Relaxed structures: Cmcm ScGe(010) on Pnma NiGe(001)

6 cells of ScGe(010) on 5 of NiGe(001), with [201] along [120]; the film is strained by +3.0% and −2.2% in the plane and +0.2% along its normal. The learned potential PET-MAD placed the film on the substrate, for up to three pairs of terminations. DFT then relaxed up to 6 Å on each side of the interface, with the rest of the substrate held and the rest of the film rigid, and the same atoms of each slab alone.

The interface (76 Ge, 40 Ni and 36 Sc atoms), relaxed in r2SCAN+rVV10:
152
Lattice="-6.8514 5.3152 0 -3.4257 -10.6304 0 0 0 38.4" pbc="T T F"
Ge -9.416 -3.696 6.789
Ge -5.99 -3.696 6.789
Ge -2.564 -3.696 6.789
Ge -5.99 1.619 6.789
Ge -2.564 1.619 6.789
Ni -7.705 -5.191 7.339
Ni -4.279 -5.191 7.339
Ni -7.705 0.124 7.339
Ni -4.279 0.124 7.339
Ni -0.854 0.124 7.339
Ni -4.279 -7.92 7.919
Ni -7.705 -2.604 7.919
Ni -4.279 -2.604 7.919
Ni -0.854 -2.604 7.919
Ni -4.279 2.711 7.919
Ge -5.992 -6.343 8.441
Ge -2.566 -6.343 8.441
Ge -5.992 -1.028 8.441
Ge -2.566 -1.028 8.441
Ge -5.992 4.287 8.441
Ge -4.279 -9.579 9.547
Ge -7.705 -4.264 9.547
Ge -4.279 -4.264 9.547
Ge -7.705 1.052 9.547
Ge -4.279 1.052 9.547
Ni -5.994 -7.984 10.118
Ni -9.419 -2.668 10.118
Ni -5.994 -2.668 10.118
Ni -2.568 -2.668 10.118
Ni -5.994 2.647 10.118
Ni -9.418 -5.35 10.767
Ni -5.992 -5.35 10.767
Ni -2.567 -5.35 10.767
Ni -5.992 -0.034 10.767
Ni -2.567 -0.034 10.767
Ge -7.707 -6.953 11.4
Ge -4.281 -6.953 11.4
Ge -7.707 -1.638 11.4
Ge -4.281 -1.638 11.4
Ge -0.856 -1.638 11.4
Ge -9.401 -3.66 12.391
Ge -6.012 -3.681 12.387
Ge -2.556 -3.714 12.434
Ge -5.978 1.626 12.37
Ge -2.594 1.643 12.386
Ni -4.304 0.003 13.017
Ni -0.832 0.07 12.97
Ni -7.708 -5.287 13.069
Ni -4.329 -5.29 13.074
Ni -7.662 0 13.056
Ni -4.297 -7.863 13.573
Ni -7.639 2.61 13.65
Ni -4.309 -2.669 13.653
Ni -7.708 -2.636 13.69
Ni -4.304 2.658 13.68
Ge -2.516 -1.053 14.159
Ge -2.566 -6.329 14.285
Ge -6.02 4.274 14.265
Ge -6.042 -6.313 14.389
Ge -5.992 -1.084 14.38
Ge -4.475 -9.255 15.332
Ge -4.211 0.855 15.31
Ge -7.795 -4.315 15.417
Ge -4.42 -4.204 15.447
Ge -7.599 0.977 15.436
Ni -2.497 -2.813 15.601
Ni -5.795 2.53 15.84
Ni -6.436 -7.903 16.048
Ni -9.361 -2.637 15.961
Ni -6.22 -2.708 16.096
Ni -9.815 -5.22 16.396
Ni -2.348 -0.154 16.421
Ni -2.679 -5.357 16.459
Ni -5.873 -0.174 16.654
Ni -5.983 -5.292 16.864
Ge -4.039 -1.731 16.906
Ge -4.454 -7.157 17.001
Ge -0.766 -1.865 17.003
Ge -8.1 -6.503 17.146
Ge -7.811 -1.395 17.311
Sc -8.591 -4.091 18.64
Sc -7.121 1.211 18.699
Sc -6.769 -7.808 18.946
Ge -4.468 0.276 18.851
Sc -5.441 -2.417 18.963
Sc -3.462 -5.819 19.07
Sc -1.807 -0.496 19.075
Ge -6.075 -5.058 19.405
Ge -2.755 -3.169 19.428
Ge -4.247 -8.542 19.501
Ge -6.045 3.822 19.486
Ge -7.868 -1.454 19.774
Ge -7.782 -5.9 21.205
Ge -6.051 -0.505 21.184
Ge -2.699 -7.694 21.345
Ge -4.378 -4.086 21.265
Ge -0.979 -2.357 21.267
Ge -2.636 1.201 21.294
Sc -3.495 -10.356 21.742
Sc -5.226 -6.774 21.748
Sc -6.944 -3.247 21.742
Sc -3.544 -1.419 21.704
Sc -5.214 2.077 21.669
Sc -1.818 -4.965 21.77
Sc -2.656 -7.648 24.01
Sc -7.795 -5.876 24.01
Sc -4.369 -4.105 24.01
Sc -0.944 -2.333 24.01
Sc -6.082 -0.561 24.01
Sc -2.656 1.211 24.01
Ge -3.513 -10.305 24.496
Ge -5.226 -6.762 24.496
Ge -1.8 -4.99 24.496
Ge -6.939 -3.218 24.496
Ge -3.513 -1.446 24.496
Ge -5.226 2.097 24.496
Ge -6.939 -7.649 26.297
Ge -3.514 -5.878 26.297
Ge -8.652 -4.106 26.297
Ge -5.226 -2.334 26.297
Ge -1.801 -0.562 26.297
Ge -6.939 1.209 26.297
Sc -4.37 -8.536 26.781
Sc -6.083 -4.992 26.781
Sc -2.658 -3.22 26.781
Sc -7.796 -1.449 26.781
Sc -4.37 0.323 26.781
Sc -6.083 3.867 26.781
Sc -6.946 -7.652 29.043
Sc -3.52 -5.88 29.043
Sc -8.659 -4.109 29.043
Sc -5.233 -2.337 29.043
Sc -1.807 -0.565 29.043
Sc -6.946 1.207 29.043
Ge -4.377 -8.535 29.517
Ge -6.09 -4.992 29.517
Ge -2.664 -3.22 29.517
Ge -7.803 -1.448 29.517
Ge -4.377 0.323 29.517
Ge -6.09 3.867 29.517
Ge -2.669 -7.652 31.425
Ge -7.807 -5.88 31.425
Ge -4.381 -4.109 31.425
Ge -0.956 -2.337 31.425
Ge -6.094 -0.565 31.425
Ge -2.669 1.207 31.425
Sc -3.524 -10.309 31.66
Sc -5.237 -6.766 31.66
Sc -1.811 -4.994 31.66
Sc -6.95 -3.222 31.66
Sc -3.524 -1.45 31.66
Sc -5.237 2.093 31.66

The strained slab of Cmcm ScGe(010) alone (36 Ge and 36 Sc atoms), relaxed in r2SCAN+rVV10:
72
Lattice="-6.8514 5.3152 0 -3.4257 -10.6304 0 0 0 25.6" pbc="T T F"
Sc -6.974 -7.618 6.516
Sc -3.548 -5.846 6.516
Sc -8.687 -4.075 6.516
Sc -5.261 -2.303 6.516
Sc -1.835 -0.531 6.516
Sc -6.974 1.24 6.516
Ge -4.405 -8.504 6.736
Ge -6.118 -4.961 6.736
Ge -2.692 -3.189 6.736
Ge -7.831 -1.417 6.737
Ge -4.405 0.354 6.736
Ge -6.118 3.898 6.736
Ge -2.692 -7.619 8.683
Ge -7.831 -5.847 8.683
Ge -4.405 -4.076 8.683
Ge -0.979 -2.304 8.683
Ge -6.118 -0.532 8.683
Ge -2.692 1.24 8.683
Sc -3.548 -10.277 9.136
Sc -5.261 -6.733 9.136
Sc -1.835 -4.961 9.136
Sc -6.974 -3.189 9.136
Sc -3.548 -1.418 9.136
Sc -5.261 2.126 9.136
Sc -2.692 -7.619 11.419
Sc -7.83 -5.848 11.419
Sc -4.404 -4.076 11.419
Sc -0.979 -2.304 11.419
Sc -6.117 -0.532 11.419
Sc -2.691 1.239 11.419
Ge -3.548 -10.277 11.904
Ge -5.261 -6.733 11.904
Ge -1.836 -4.961 11.904
Ge -6.974 -3.189 11.904
Ge -3.548 -1.418 11.904
Ge -5.261 2.126 11.904
Ge -6.975 -7.621 13.705
Ge -3.549 -5.849 13.705
Ge -8.687 -4.077 13.705
Ge -5.262 -2.305 13.705
Ge -1.836 -0.534 13.705
Ge -6.974 1.238 13.705
Sc -4.406 -8.507 14.19
Sc -6.118 -4.963 14.19
Sc -2.693 -3.192 14.19
Sc -7.831 -1.42 14.19
Sc -4.406 0.352 14.19
Sc -6.118 3.895 14.19
Sc -6.981 -7.624 16.451
Sc -3.555 -5.852 16.451
Sc -8.694 -4.08 16.451
Sc -5.268 -2.308 16.451
Sc -1.843 -0.537 16.451
Sc -6.981 1.235 16.451
Ge -4.412 -8.507 16.925
Ge -6.125 -4.963 16.925
Ge -2.699 -3.191 16.925
Ge -7.838 -1.42 16.925
Ge -4.412 0.352 16.925
Ge -6.125 3.896 16.925
Ge -2.704 -7.623 18.833
Ge -7.842 -5.852 18.833
Ge -4.417 -4.08 18.833
Ge -0.991 -2.308 18.833
Ge -6.129 -0.536 18.833
Ge -2.704 1.235 18.833
Sc -3.559 -10.281 19.068
Sc -5.272 -6.737 19.068
Sc -1.846 -4.965 19.068
Sc -6.985 -3.194 19.068
Sc -3.559 -1.422 19.068
Sc -5.272 2.122 19.068
